Relaxed crystal structures

Y2Co3Si (R-3m), relaxed in r2SCAN:
{"group": "R-3m", "cell": {"a": 5.164, "c": 12.172}, "sites": [["Y", "6c", 0, 0, 0.3785], ["Co", "9d", 0.5, 0, 0.5], ["Si", "3a", 0, 0, 0]]}

Y2Co3Si (R-3m), no spin, relaxed in r2SCAN:
{"group": "R-3m", "cell": {"a": 5.231, "c": 11.418}, "sites": [["Y", "6c", 0, 0, 0.3727], ["Co", "9d", 0.5, 0, 0.5], ["Si", "3a", 0, 0, 0]]}

Y2Co3Si (R-3m), relaxed in PBEsol:
{"group": "R-3m", "cell": {"a": 5.181, "c": 11.386}, "sites": [["Y", "6c", 0, 0, 0.3735], ["Co", "9d", 0.5, 0, 0.5], ["Si", "3a", 0, 0, 0]]}
